Relaxed structures from a DFT study of these cases:
- bis(ethylcyclopentadienyl)ruthenium adsorbed on a full inhibitor layer of butylphosphonic acid (bound by BuPO3H2 + OH* → PC4H10O3* + H2O; 4.7 per nm²) on amorphous Ta2O5 with 4.7 OH per nm²
- the reaction [C4H9O3P]H* + Ru(EtCp)2 → [C4H9O3P]Ru(EtCp)* + EtCpH (Ru(EtCp)2 = bis(ethylcyclopentadienyl)ruthenium) at a full inhibitor layer of butylphosphonic acid (bound by BuPO3H2 + OH* → PC4H10O3* + H2O; 4.7 per nm²) on amorphous Ta2O5 with 4.7 OH per nm²
- bis(ethylcyclopentadienyl)ruthenium adsorbed on a full inhibitor layer of butylphosphonic acid (bound by BuPO3H2 + OH* → PC4H10O3* + H2O; 4.7 per nm²), less one molecule per cell, on amorphous Ta2O5 with 4.7 OH per nm²
- the reaction [C4H9O3P]H* + Ru(EtCp)2 → [C4H9O3P]Ru(EtCp)* + EtCpH (Ru(EtCp)2 = bis(ethylcyclopentadienyl)ruthenium) at a full inhibitor layer of butylphosphonic acid (bound by BuPO3H2 + OH* → PC4H10O3* + H2O; 4.7 per nm²), less one molecule per cell, on amorphous Ta2O5 with 4.7 OH per nm²
- the reaction O-H* + Ru(EtCp)2 → O-Ru(EtCp)* + EtCpH (Ru(EtCp)2 = bis(ethylcyclopentadienyl)ruthenium) at a full inhibitor layer of butylphosphonic acid (bound by BuPO3H2 + OH* → PC4H10O3* + H2O; 4.7 per nm²), less one molecule per cell, on amorphous Ta2O5 with 4.7 OH per nm²

They can include metastable forms and reference structures, such as a clean host or a free molecule. Learned potentials proposed many of the starting structures, and made any amorphous part.

A slab (C34H75O76P5RuTa24), relaxed in r2SCAN+rVV10 with the first 49 atoms held:
215
Lattice="11.1278 0 0 -0.443 11.4116 0 0 0 35" pbc="T T F"
H 3.724 9.519 6
H 2.882 7.387 6.176
O 2.842 9.295 6.318
O 2.924 6.495 6.567
H 0.595 9.244 6.573
H 1.854 0.684 7.546
O 0.745 9.534 7.479
H 6.773 5.905 7.679
O 9.882 7.999 7.74
O 7.698 6.181 7.752
O 4.599 10.291 7.785
O 2.536 0.328 8.125
O 4.84 5.154 8.054
Ta 2.679 9.712 8.248
Ta 3.183 6.081 8.387
O 7.596 0.341 8.471
O 9.711 10.951 8.577
H 5.228 4.593 8.747
O 1.61 5.16 8.701
O 10.525 2.332 8.774
O 10.202 5.142 8.752
Ta 9.133 6.652 8.841
O 3.209 7.957 8.753
Ta 5.841 0.005 9.033
O 1.934 2.64 8.963
Ta 10.502 9.309 9.037
O 4.866 1.625 9.154
Ta 9.224 1.087 9.33
Ta 0.371 3.85 9.551
O 7.918 2.576 9.663
O 1.227 9.525 9.707
Ta 3.028 1.444 9.814
O 8.508 8.423 9.819
O 3.427 10.754 9.916
O -0.254 7.551 10.129
O 3.652 5.793 10.381
O 8.093 5.995 10.474
O 5.946 4.169 10.618
O 5.814 10.594 10.649
Ta 7.89 4.029 10.814
O 9.86 3.814 10.904
O 9.649 0.663 11.041
O 5.704 8.032 10.97
O 10.435 9.963 11.014
O 1.763 1.004 11.234
O 3.557 2.826 11.165
O 1.224 3.877 11.188
Ta 7.494 7.897 11.373
O 2.809 8.551 11.393
Ta 0.803 8.452 11.536
Ta 4.312 4.617 11.575
Ta 4.331 9.559 11.603
Ta -0.25 11.364 12.286
O 1.334 6.822 12.467
O 7.568 9.456 12.501
O 11.028 1.986 12.571
O 8.062 3.732 12.625
O 10.116 7.992 12.573
O 3.675 11.032 12.615
Ta 2 2.603 12.694
O 0.965 9.915 12.757
O 5.431 5.437 12.896
Ta 10.102 3.578 12.983
O 2.903 4.65 12.989
O 7.789 6.818 12.972
O 10.5 5.407 13.304
O 4.854 8.798 13.306
O 1.633 0.806 13.712
O 3.558 2.239 13.675
O 9.736 10.953 13.712
O 0.882 3.713 13.88
Ta 1.486 5.708 13.959
Ta 9.717 7.115 14.143
Ta 8.079 10.091 14.173
Ta 3.464 0.329 14.281
Ta 6.647 5.819 14.287
H 8.663 1.426 14.405
O 8.058 0.657 14.453
O 9.321 3.047 14.645
O 2.958 6.927 14.637
O 5.292 0.776 14.787
O 0.25 7.119 14.935
Ta 4.124 8.297 14.981
O 8.87 8.627 15.034
O 3.109 9.887 14.978
O 8.509 5.742 15.091
O 6.629 4.266 15.285
O 5.811 7.14 15.256
O 6.562 10.085 15.337
Ta 6.663 0.528 15.995
O 1.492 5.081 15.955
O 3.069 0.848 16.246
Ta 8.382 3.836 16.17
O 7.171 2.279 16.376
O 10.215 4.711 16.646
H 0.404 7.284 16.859
H 6.686 7.423 16.945
H 9.899 10.077 16.945
O 4.375 8.458 16.956
H 4.759 3.002 17.142
P 0.461 5.177 17.082
O 8.26 0.115 17.328
O 5.273 0.214 17.38
O 9.394 2.451 17.404
H 0.347 0.846 17.575
P 3.867 0.892 17.553
O 0.377 6.664 17.613
O 7.264 7.285 17.725
O 7.709 4.782 17.762
H 0.289 9.916 17.804
C 10.375 10.222 17.918
C 4.256 2.563 18.011
P 9.201 1.081 18.052
H 3.332 3.122 18.144
H 1.162 3.216 18.077
C 10.804 0.309 18.253
P 3.675 8.44 18.338
O 2.387 9.222 18.366
C 1.034 4.227 18.479
P 7.004 5.943 18.516
H 9.567 8.339 18.494
H 2.514 10.509 18.547
O 3.113 0.198 18.693
H 2.023 4.616 18.734
H 4.241 6.401 18.696
O 3.383 6.95 18.701
O 5.561 5.663 18.755
H 6.007 3.257 19.047
C 9.703 9.322 18.952
H 8.692 9.689 19.172
H 5.063 10.122 19.212
H 0.031 0.508 19.27
C 5.138 2.635 19.275
H 10.21 4.031 19.371
O 8.645 1.304 19.532
H 5.504 1.636 19.544
H 7.754 1.685 19.547
H 5.754 8.53 19.488
C 4.826 9.106 19.537
C 0.112 4.193 19.706
H 8.952 6.468 19.742
C 7.962 6.097 20.017
H -0.03 6.324 20.016
H 0.392 8.805 20.004
H 3.951 4.171 20.163
C 10.517 9.178 20.232
H 0.378 3.309 20.299
H 8.105 5.059 20.343
C 4.399 3.221 20.469
C 0.185 5.428 20.603
H 2.325 5.824 20.615
H 3.579 2.548 20.744
H 10.623 10.124 20.769
H 7.456 7.979 20.941
H 10.044 8.474 20.923
C 4.209 9.09 20.939
H 3.247 9.611 20.904
H 5.934 11.39 20.891
H 1.876 0.174 21.04
H 6.266 6.711 21.201
C 7.343 6.911 21.15
H 3.99 8.054 21.221
H 10.517 5.342 21.349
C 1.517 5.617 21.317
H 6.082 4.194 21.404
H 9.314 0.311 21.545
H 4.832 0.352 21.676
C 5.31 3.463 21.662
C 5.332 11.221 21.788
H 1.785 4.732 21.903
H 5.807 2.544 21.98
H 9.55 2.932 22.042
H 1.465 6.465 22.004
C 5.08 9.738 22.011
C 1.977 0.307 22.107
H 6.035 9.212 22.079
H 1.849 2.529 22.354
H 4.755 3.852 22.518
C 7.98 6.568 22.494
H 9.037 6.859 22.48
H 6.324 0.242 22.628
C 9.486 0.26 22.609
H 7.969 5.478 22.608
C 1.976 1.556 22.803
H 1.777 9.624 22.865
H 9.281 9.477 22.989
H 4.584 9.601 22.977
C 9.325 2.819 23.108
C 1.732 10.683 23.073
H 8.258 3.058 23.223
C 9.251 10.484 23.375
Ru 0.331 0.334 23.541
C 9.541 1.387 23.491
H 9.984 4.829 23.606
H 6.224 6.916 23.711
C 7.28 7.2 23.689
H 7.328 8.29 23.66
H 0.09 3.576 23.824
C 10.155 3.801 23.928
C 2.176 1.287 24.191
C 1.854 11.282 24.368
H 7.734 6.874 24.626
C 9.428 10.867 24.74
C 9.778 0.88 24.811
H 2.225 2.023 24.982
H 9.905 3.743 24.989
H 4.218 10.057 25.187
H 1.785 9.557 25.605
H 9.605 10.2 25.571
H 9.875 1.471 25.708
C 2.159 10.584 25.654
H 4.487 0.188 26.017
C 3.658 10.58 25.964
H 1.618 11.077 26.467
H 3.861 10.089 26.917

A slab (C34H75O76P5RuTa24), relaxed in r2SCAN+rVV10 with the first 49 atoms held:
215
Lattice="11.1278 0 0 -0.443 11.4116 0 0 0 35" pbc="T T F"
H 3.724 9.519 6
H 2.882 7.387 6.176
O 2.842 9.295 6.318
O 2.924 6.495 6.567
H 0.595 9.244 6.573
H 1.854 0.684 7.546
O 0.745 9.534 7.479
H 6.773 5.905 7.679
O 9.882 7.999 7.74
O 7.698 6.181 7.752
O 4.599 10.291 7.785
O 2.536 0.328 8.125
O 4.84 5.154 8.054
Ta 2.679 9.712 8.248
Ta 3.183 6.081 8.387
O 7.596 0.341 8.471
O 9.711 10.951 8.577
H 5.228 4.593 8.747
O 1.61 5.16 8.701
O 10.525 2.332 8.774
O 10.202 5.142 8.752
Ta 9.133 6.652 8.841
O 3.209 7.957 8.753
Ta 5.841 0.005 9.033
O 1.934 2.64 8.963
Ta 10.502 9.309 9.037
O 4.866 1.625 9.154
Ta 9.224 1.087 9.33
Ta 0.371 3.85 9.551
O 7.918 2.576 9.663
O 1.227 9.525 9.707
Ta 3.028 1.444 9.814
O 8.508 8.423 9.819
O 3.427 10.754 9.916
O -0.254 7.551 10.129
O 3.652 5.793 10.381
O 8.093 5.995 10.474
O 5.946 4.169 10.618
O 5.814 10.594 10.649
Ta 7.89 4.029 10.814
O 9.86 3.814 10.904
O 9.649 0.663 11.041
O 5.704 8.032 10.97
O 10.435 9.963 11.014
O 1.763 1.004 11.234
O 3.557 2.826 11.165
O 1.224 3.877 11.188
Ta 7.494 7.897 11.373
O 2.809 8.551 11.393
Ta 0.799 8.45 11.533
Ta 4.311 4.615 11.575
Ta 4.333 9.554 11.596
Ta -0.253 11.359 12.294
O 1.334 6.809 12.42
O 7.562 9.463 12.487
O 11.039 1.986 12.572
O 8.062 3.732 12.627
O 10.104 7.989 12.557
O 3.671 11.027 12.63
Ta 1.998 2.608 12.698
O 0.959 9.91 12.766
O 5.434 5.417 12.901
Ta 10.102 3.574 12.981
O 2.904 4.641 12.982
O 7.783 6.811 12.963
O 10.496 5.402 13.282
O 4.873 8.806 13.294
O 1.633 0.802 13.729
O 3.556 2.234 13.681
O 9.717 10.958 13.714
O 0.881 3.72 13.889
Ta 1.479 5.725 13.938
Ta 9.726 7.114 14.137
Ta 8.052 10.09 14.165
Ta 3.472 0.329 14.283
Ta 6.663 5.799 14.281
O 8.021 0.658 14.444
H 8.624 1.428 14.391
O 9.327 3.021 14.644
O 2.982 6.954 14.576
O 5.278 0.808 14.816
O 0.271 7.134 14.866
Ta 4.159 8.29 14.968
O 8.831 8.612 15.007
O 3.164 9.899 15.026
O 8.524 5.724 15.08
O 5.836 7.125 15.243
O 6.65 4.253 15.297
O 6.526 10.083 15.316
O 1.532 5.178 15.928
Ta 6.654 0.529 16.009
Ta 8.399 3.825 16.167
O 3.065 0.832 16.303
O 7.177 2.266 16.395
H 0.19 0.669 16.559
O 10.248 4.711 16.606
H 9.945 9.838 16.571
H 6.682 7.334 17.028
O 4.402 8.339 16.972
P 0.5 5.141 17.057
O 8.307 0.085 17.268
H 0.404 9.786 17.278
O 5.264 0.098 17.382
O 9.407 2.448 17.416
C 10.513 10.137 17.45
C 10.982 0.257 17.518
P 3.801 0.578 17.613
H 1.202 3.041 17.718
O 0.303 6.539 17.742
O 7.771 4.758 17.775
H 1.054 7.188 17.793
O 7.269 7.249 17.806
P 9.387 0.996 17.857
H 4.158 2.893 18.033
O 2.168 8.457 18.144
P 3.591 7.957 18.229
H 2.367 10.028 18.23
H 0.553 0.625 18.276
C 1.136 3.992 18.258
O 3.559 6.406 18.399
H 2.156 4.309 18.482
H 9.914 8.358 18.451
O 2.594 10.98 18.514
P 7.184 5.903 18.63
H 4.479 6.019 18.648
C 3.955 2.02 18.662
C 9.919 9.428 18.666
H 8.859 9.699 18.76
O 5.812 5.588 19.128
H 6.041 1.909 19.18
H 2.991 2.182 19.152
H 10.353 3.871 19.252
O 9.176 1.077 19.438
H 4.73 9.684 19.381
C 0.284 3.856 19.524
H 9.321 6.391 19.514
C 4.472 8.651 19.629
C 5.079 1.815 19.693
H 5.41 8.094 19.716
H 9.228 0.212 19.864
H 0.463 2.86 19.941
H 0.557 9.285 19.908
C 8.353 6.139 19.959
C 10.672 9.688 19.964
H 5.039 0.793 20.087
H 0.469 5.907 20.175
H -0.357 10.752 20.192
H 8.462 5.147 20.414
H 4.967 3.817 20.461
H 2.748 4.894 20.508
C 0.572 4.904 20.6
H 7.918 8.16 20.57
H 2.801 9.242 20.841
H 10.176 9.224 20.821
C 5.029 2.8 20.854
C 3.649 8.553 20.916
C 7.931 7.157 21.013
H 3.225 7.546 20.996
H 2.351 0.818 21.195
H 7.174 2.849 21.162
C 1.946 4.751 21.236
H 6.905 6.94 21.33
H 4.124 2.623 21.447
H 10.932 4.82 21.378
H 5.723 10.448 21.42
C 6.262 2.674 21.741
H 2.06 3.757 21.679
H 0.085 2.197 21.793
C 1.61 0.551 21.935
H 9.882 7.286 21.917
H 2.096 5.487 22.03
C 0.413 1.272 22.243
H 6.339 1.672 22.174
C 8.844 7.142 22.234
C 4.453 8.851 22.181
C 5.023 10.262 22.24
H 4.227 11.011 22.176
H 5.266 8.123 22.263
H 6.239 3.394 22.563
H 8.804 6.146 22.692
H 8.547 9.205 22.834
H 1.958 10.041 22.772
C 1.189 10.797 22.759
H 8.704 0.584 23.06
H 3.811 8.683 23.052
C 10.817 0.558 23.249
H 5.562 10.431 23.175
C 8.459 8.2 23.258
H 7.426 8.07 23.591
C 0.013 10.803 23.568
H 10.926 3.933 23.702
C 9.465 0.93 23.773
H 9.38 2.021 23.787
H 2.731 3.869 23.904
Ru 1.659 1.155 24.025
H 4.495 1.85 24.092
H 9.102 8.157 24.139
H 0.787 5.253 24.319
H -0.251 10.054 24.298
C 2.646 3.022 24.566
C -0.002 4.546 24.583
C 3.586 1.951 24.666
H 10.23 5.123 24.817
H 8.675 10.684 25.133
C 9.152 0.363 25.152
H 8.184 0.718 25.508
C 1.576 2.779 25.487
C 3.107 1.037 25.652
C 0.405 3.67 25.763
H 9.917 0.661 25.872
H 3.589 0.122 25.959
H 10.687 3.049 26.073
C 1.871 1.548 26.156
H 0.641 4.31 26.623
H 1.26 1.088 26.918

A slab (C20H57O76P5Ta24), relaxed in r2SCAN+rVV10 with the first 49 atoms held:
182
Lattice="11.1278 0 0 -0.443 11.4116 0 0 0 32.5" pbc="T T F"
H 3.724 9.519 6
H 2.882 7.387 6.176
O 2.842 9.295 6.318
O 2.924 6.495 6.567
H 0.595 9.244 6.573
H 1.854 0.684 7.546
O 0.745 9.534 7.479
H 6.773 5.905 7.679
O 9.882 7.999 7.74
O 7.698 6.181 7.752
O 4.599 10.291 7.785
O 2.536 0.328 8.125
O 4.84 5.154 8.054
Ta 2.679 9.712 8.248
Ta 3.183 6.081 8.387
O 7.596 0.341 8.471
O 9.711 10.951 8.577
H 5.228 4.593 8.747
O 1.61 5.16 8.701
O 10.525 2.332 8.774
O 10.202 5.142 8.752
Ta 9.133 6.652 8.841
O 3.209 7.957 8.753
Ta 5.841 0.005 9.033
O 1.934 2.64 8.963
Ta 10.502 9.309 9.037
O 4.866 1.625 9.154
Ta 9.224 1.087 9.33
Ta 0.371 3.85 9.551
O 7.918 2.576 9.663
O 1.227 9.525 9.707
Ta 3.028 1.444 9.814
O 8.508 8.423 9.819
O 3.427 10.754 9.916
O -0.254 7.551 10.129
O 3.652 5.793 10.381
O 8.093 5.995 10.474
O 5.946 4.169 10.618
O 5.814 10.594 10.649
Ta 7.89 4.029 10.814
O 9.86 3.814 10.904
O 9.649 0.663 11.041
O 5.704 8.032 10.97
O 10.435 9.963 11.014
O 1.763 1.004 11.234
O 3.557 2.826 11.165
O 1.224 3.877 11.188
Ta 7.494 7.897 11.373
O 2.809 8.551 11.393
Ta 0.797 8.446 11.537
Ta 4.303 4.609 11.574
Ta 4.331 9.562 11.597
Ta -0.226 11.375 12.263
O 1.318 6.805 12.42
O 7.577 9.481 12.468
O 11.039 1.988 12.569
O 8.052 3.769 12.635
O 10.098 8.01 12.582
O 3.67 11.024 12.623
Ta 1.998 2.614 12.707
O 0.979 9.927 12.742
O 5.438 5.37 12.918
Ta 10.092 3.573 12.989
O 2.893 4.637 12.98
O 7.776 6.825 12.982
O 10.483 5.408 13.306
O 4.899 8.82 13.301
O 1.633 0.812 13.719
O 3.565 2.227 13.684
O 9.767 10.909 13.705
O 0.875 3.718 13.891
Ta 1.448 5.72 13.943
Ta 8.126 10.124 14.124
Ta 9.712 7.146 14.172
Ta 3.464 0.326 14.289
Ta 6.67 5.771 14.28
O 7.892 0.437 14.483
O 9.323 3.08 14.647
O 2.966 6.933 14.559
O 5.273 0.746 14.837
O 0.267 7.149 14.871
Ta 4.124 8.284 14.94
O 3.108 9.861 14.976
O 8.53 5.738 15.11
O 8.826 8.631 15.073
O 5.807 7.08 15.237
O 6.666 4.288 15.395
O 6.522 9.849 15.561
O 1.472 5.177 15.932
Ta 6.705 0.569 15.999
Ta 8.453 3.821 16.159
O 3.065 0.763 16.285
H 6.746 9.236 16.274
O 7.167 2.28 16.456
O 10.212 4.729 16.674
H 6.472 6.92 16.844
O 4.362 8.359 16.942
P 0.479 5.151 17.096
O 9.523 2.342 17.252
O 5.278 0.074 17.392
O 8.237 0.076 17.385
P 3.8 0.478 17.597
H 1.048 3.006 17.707
O 7.031 6.932 17.658
O 0.284 6.531 17.792
H 1.036 7.195 17.841
H 10.604 11.358 17.948
O 7.857 4.53 17.981
P 9.06 1.159 18.096
H 4.217 2.749 18.115
O 3.51 6.258 18.107
P 3.551 7.813 18.142
O 2.133 8.332 18.113
H 2.345 9.903 18.138
C 1.146 3.959 18.24
H 2.21 4.189 18.311
H 4.387 5.793 18.398
O 2.587 10.838 18.442
P 6.997 5.66 18.595
C 3.791 1.903 18.665
C 10.477 0.341 18.797
H 2.741 2.13 18.858
O 5.609 5.196 18.909
H 7.885 2.633 19.096
H -0.027 1.1 19.277
O 8.224 1.748 19.319
H 8.996 9.927 19.291
H 5.508 8.164 19.408
H 0.271 9.402 19.407
H 10.557 3.82 19.561
C 0.522 3.882 19.633
C 4.445 8.33 19.608
H 4.308 9.411 19.702
H 5.599 1.553 19.793
H 8.922 6.358 19.776
C 9.678 10.633 19.778
C 4.529 1.675 19.986
C 7.867 6.24 20.047
H 0.846 2.939 20.092
H 0.426 5.942 20.281
H 7.482 7.239 20.274
C -0.209 9.89 20.26
H 4.184 0.74 20.442
H 4.621 3.759 20.49
H 2.002 5.206 20.457
C 0.929 5.016 20.573
H 0.521 10.61 20.649
H 9.139 11.057 20.632
H 4.133 6.516 20.719
C 4.006 7.592 20.872
C 4.303 2.826 20.962
H 2.937 7.759 21.048
H 9.847 8.143 20.956
H 8.16 4.349 21.056
H 3.228 2.921 21.159
C 7.69 5.32 21.255
C 10.589 8.854 21.324
H 6.623 5.12 21.402
H 0.346 8.283 21.617
H 5.874 7.934 21.866
C 0.623 4.676 22.025
H 6.126 2.543 22.104
C 4.806 8.012 22.099
H 10.702 4.395 22.151
H 10.179 9.324 22.222
C 5.048 2.621 22.274
H 4.622 9.07 22.316
H 1.228 3.83 22.363
H 9.333 6.139 22.382
C 8.273 5.912 22.533
H 0.825 5.517 22.691
H 7.785 6.872 22.737
H 4.726 1.705 22.775
H 4.881 3.451 22.964
H 4.679 6.103 23.11
C 4.487 7.159 23.318
H 8.588 4.02 23.545
H 3.435 7.251 23.599
C 8.1 4.981 23.724
H 7.042 4.781 23.911
H 5.089 7.446 24.182
H 8.525 5.406 24.635

A slab (C34H75O76P5RuTa24), relaxed in r2SCAN+rVV10 with the first 49 atoms held:
215
Lattice="11.1278 0 0 -0.443 11.4116 0 0 0 35" pbc="T T F"
H 3.724 9.519 6
H 2.882 7.387 6.176
O 2.842 9.295 6.318
O 2.924 6.495 6.567
H 0.595 9.244 6.573
H 1.854 0.684 7.546
O 0.745 9.534 7.479
H 6.773 5.905 7.679
O 9.882 7.999 7.74
O 7.698 6.181 7.752
O 4.599 10.291 7.785
O 2.536 0.328 8.125
O 4.84 5.154 8.054
Ta 2.679 9.712 8.248
Ta 3.183 6.081 8.387
O 7.596 0.341 8.471
O 9.711 10.951 8.577
H 5.228 4.593 8.747
O 1.61 5.16 8.701
O 10.525 2.332 8.774
O 10.202 5.142 8.752
Ta 9.133 6.652 8.841
O 3.209 7.957 8.753
Ta 5.841 0.005 9.033
O 1.934 2.64 8.963
Ta 10.502 9.309 9.037
O 4.866 1.625 9.154
Ta 9.224 1.087 9.33
Ta 0.371 3.85 9.551
O 7.918 2.576 9.663
O 1.227 9.525 9.707
Ta 3.028 1.444 9.814
O 8.508 8.423 9.819
O 3.427 10.754 9.916
O -0.254 7.551 10.129
O 3.652 5.793 10.381
O 8.093 5.995 10.474
O 5.946 4.169 10.618
O 5.814 10.594 10.649
Ta 7.89 4.029 10.814
O 9.86 3.814 10.904
O 9.649 0.663 11.041
O 5.704 8.032 10.97
O 10.435 9.963 11.014
O 1.763 1.004 11.234
O 3.557 2.826 11.165
O 1.224 3.877 11.188
Ta 7.494 7.897 11.373
O 2.809 8.551 11.393
Ta 0.796 8.437 11.529
Ta 4.309 4.607 11.574
Ta 4.334 9.557 11.595
Ta -0.235 11.379 12.242
O 1.324 6.785 12.385
O 11.035 1.99 12.537
O 10.103 7.98 12.518
O 8.035 3.689 12.621
O 7.589 9.397 12.555
O 3.621 11.014 12.601
Ta 1.987 2.612 12.704
O 0.938 9.909 12.769
O 7.755 6.755 12.94
Ta 10.048 3.524 13.005
O 2.878 4.588 12.974
O 5.397 5.367 12.969
O 10.485 5.356 13.228
O 4.871 8.875 13.343
O 1.58 0.808 13.722
O 3.554 2.174 13.684
O 9.714 11.007 13.679
O 0.854 3.679 13.909
Ta 1.409 5.674 13.898
Ta 9.683 7.094 14.077
O 7.6 0.394 14.222
Ta 8.132 10.189 14.202
Ta 3.412 0.282 14.264
Ta 6.611 5.861 14.317
O 2.95 6.874 14.502
O 9.302 3.045 14.683
O 0.239 7.076 14.833
O 5.198 0.569 14.892
Ta 4.027 8.259 14.927
O 8.744 8.487 14.943
O 8.518 5.673 15.009
O 2.971 9.806 14.975
O 5.823 7.258 15.219
H -0.188 9.826 15.194
O 6.563 4.467 15.548
H 0.186 1.037 15.842
O 1.567 5.141 15.898
Ta 6.708 0.557 15.968
Ta 8.399 3.919 16.135
O 7.29 10.262 16.098
O 7.232 2.305 16.186
C -0.312 10.23 16.183
O 2.989 0.747 16.274
C 0.125 0.21 16.536
O 10.306 4.558 16.479
O 4.26 8.298 16.94
P 0.505 5.064 16.99
H 6.402 7.354 17.039
Ru 8.996 10.794 17.203
O 5.234 0.165 17.402
H 10.527 8.411 17.409
C 10.65 9.479 17.367
P 3.73 0.435 17.569
H 0.987 2.947 17.749
O 0.22 6.43 17.672
H 0.987 7.103 17.725
O 9.05 2.789 17.828
O 8.052 5.152 17.76
H 2.268 9.842 17.928
C 0.072 0.292 17.961
O 7.831 0.533 17.978
O 6.661 7.256 17.983
O 1.997 8.152 17.982
O 3.46 6.139 18.068
P 3.431 7.697 18.098
C 1.114 3.927 18.216
H 4.35 5.657 18.193
H 3.991 2.667 18.285
H 2.183 4.115 18.31
O 2.598 10.681 18.347
H 0.094 1.21 18.526
O 5.655 4.921 18.461
P 6.894 5.79 18.515
C 10.649 10.385 18.492
C 3.521 1.778 18.721
P 8.18 1.877 18.677
H 2.447 1.962 18.741
H 6.408 3.313 18.674
O 6.834 2.545 19.135
H 10.48 4.191 19.442
C 0.426 4.024 19.579
H 0.139 7.945 19.623
H 4.169 9.351 19.565
C 4.112 8.265 19.65
H 7.487 9.206 19.705
H 5.137 7.911 19.757
H 9.535 8.158 19.803
H 0.924 6.073 19.938
C 10.695 9.995 19.936
H 10.068 1.41 19.998
H 5.615 10.99 19.95
H 5.096 1.386 20.137
C 4.017 1.534 20.144
H 0.521 3.061 20.1
C 9.007 1.498 20.222
C 7.375 6.061 20.242
C 10.507 8.503 20.163
H 8.439 5.818 20.323
H 0.559 10.29 20.307
H 8.664 0.501 20.505
H 3.559 0.623 20.546
H 2.101 4.943 20.547
C 1.026 5.118 20.452
H 7.275 7.125 20.468
H 9.971 10.569 20.521
H 4.06 3.634 20.56
H 2.189 8.02 20.606
C 7.2 9.689 20.632
C 3.246 7.872 20.849
C 6.223 10.606 20.755
H 6.598 4.173 20.903
C 3.685 2.722 21.04
H 2.598 2.831 21.103
H 9.108 3.477 21.118
H 5.496 5.5 21.141
H 3.365 6.804 21.06
C 6.551 5.215 21.22
H 10.593 8.253 21.222
C 8.82 2.457 21.394
H 7.764 2.505 21.672
C 0.395 5.203 21.832
H 10.451 5.413 21.764
C 7.834 9.483 21.93
H 3.404 9.742 21.875
C 3.581 8.683 22.094
H 8.643 8.791 22.114
H 6.824 0.736 22.248
C 6.174 11.072 22.175
H 10.713 2.036 22.316
H 4.65 8.591 22.315
C 4.27 2.604 22.439
H 5.361 2.559 22.401
H 0.513 4.265 22.383
H 0.848 5.998 22.428
C 9.651 1.979 22.582
H 5.19 10.939 22.64
H 9.441 0.915 22.745
C 7.004 5.335 22.675
H 8.098 5.386 22.712
H 3.918 1.699 22.942
H 6.642 7.469 22.911
C 7.246 10.273 22.857
H 3.996 3.461 23.06
H 1.687 8.389 23.108
H 6.729 4.419 23.207
C 2.756 8.262 23.301
H 5.312 6.44 23.44
C 6.401 6.527 23.405
H 2.922 7.208 23.541
H 9.623 3.815 23.743
C 9.392 2.755 23.864
H 8.343 2.68 24.161
H 3.007 8.847 24.188
H 9.671 9.994 24.217
C 7.54 10.369 24.314
H 6.762 6.591 24.435
H 8.704 8.551 24.521
H 8.07 0.015 24.596
H 10 2.373 24.687
C 8.792 9.616 24.744
H 6.673 9.997 24.879
H 8.966 9.721 25.815
